Relaxed structures: I41/amd YSi2(001) on Pnma SrHfO3(010)

2 cells of YSi2(001) on 1 of SrHfO3(010), with [110] along [001]; the film is strained by +3.4% and +3.1% in the plane and −5.0% along its normal. The learned potential PET-MAD placed the film on the substrate, for up to three pairs of terminations. DFT then relaxed up to 6 Å on each side of the interface, with the rest of the substrate held and the rest of the film rigid, and the same atoms of each slab alone.

The strained slab of I41/amd YSi2(001) alone (16 Si and 8 Y atoms), relaxed in r2SCAN+rVV10:
24
Lattice="5.7614 0 0 0 5.779 0 0 0 25.92" pbc="T T F"
Si 4.333 1.474 6.697
Si 1.453 4.364 6.697
Y 1.453 1.474 7.8
Y 4.334 4.363 7.8
Si 4.334 1.474 8.956
Si 1.454 4.364 8.956
Si 0.013 0.028 10.112
Si 2.893 2.918 10.112
Y 2.893 0.029 11.293
Y 0.013 2.919 11.293
Si 0.013 0.03 12.392
Si 2.893 2.919 12.392
Si 1.455 1.476 13.529
Si 4.335 4.366 13.529
Y 4.335 1.472 14.646
Y 1.454 4.361 14.646
Si 1.456 1.467 15.814
Si 4.337 4.357 15.814
Si 2.905 0.029 16.99
Si 0.024 2.919 16.99
Y 0.014 0.032 18.198
Y 2.895 2.921 18.198
Si 2.888 0.034 19.264
Si 0.007 2.923 19.264

The interface (10 Hf, 30 O, 16 Si, 10 Sr and 8 Y atoms), relaxed in r2SCAN+rVV10:
74
Lattice="5.7614 0 0 0 5.779 0 0 0 48" pbc="T T F"
O 4.234 1.351 7.346
O 4.414 4.239 7.339
Hf 5.706 0.008 7.595
Hf 2.937 2.899 7.595
O 1.383 1.493 7.777
O 1.503 4.384 7.777
Sr 2.836 0.076 9.409
Sr 0.044 2.965 9.405
O 3.25 2.837 9.535
O 5.396 5.722 9.534
O 1.238 1.646 11.275
O 1.643 4.537 11.278
Hf 2.87 2.878 11.58
Hf 0.008 5.767 11.581
O 4.139 1.263 11.859
O 4.503 4.152 11.859
O 0.393 0.079 13.604
Sr 5.731 2.748 13.604
O 2.488 2.969 13.604
Sr 2.91 5.638 13.604
O 4.139 1.263 15.349
O 4.503 4.152 15.349
Hf 0 0 15.64
Hf 2.881 2.889 15.64
O 1.258 1.627 15.932
O 1.622 4.516 15.932
Sr 2.851 0.141 17.677
O 3.273 2.81 17.677
Sr 0.03 3.031 17.677
O 5.369 5.7 17.677
O 1.258 1.627 19.422
O 1.622 4.516 19.422
Hf 0 0 19.713
Hf 2.881 2.889 19.713
O 4.139 1.263 20.005
O 4.503 4.152 20.005
O 0.393 0.087 21.75
Sr 5.735 2.741 21.747
O 2.488 2.976 21.75
Sr 2.908 5.631 21.748
O 4.115 1.239 23.515
O 4.527 4.128 23.511
Hf 0.006 0 23.787
Hf 2.875 2.89 23.788
O 1.234 1.651 24.058
O 1.647 4.54 24.057
Sr 2.877 0.14 25.788
O 3.221 2.824 25.831
Sr 0.002 3.027 25.788
O 5.422 5.71 25.83
Si 5.67 0.041 27.669
Si 2.962 2.936 27.669
Y 2.865 0.055 29.274
Y 0.009 2.941 29.274
Si 5.751 0.057 30.208
Si 2.877 2.951 30.207
Si 4.317 1.509 31.45
Si 1.436 4.398 31.452
Y 1.431 1.515 32.618
Y 4.311 4.403 32.616
Si 4.31 1.514 33.764
Si 1.429 4.403 33.764
Si 2.872 0.071 34.901
Si 5.752 2.96 34.901
Y 5.752 0.066 36.018
Y 2.871 2.956 36.018
Si 2.873 0.062 37.186
Si 5.754 2.952 37.186
Si 1.441 1.513 38.362
Si 4.321 4.403 38.362
Y 4.311 1.516 39.569
Y 1.431 4.406 39.569
Si 1.424 1.518 40.636
Si 4.304 4.408 40.636
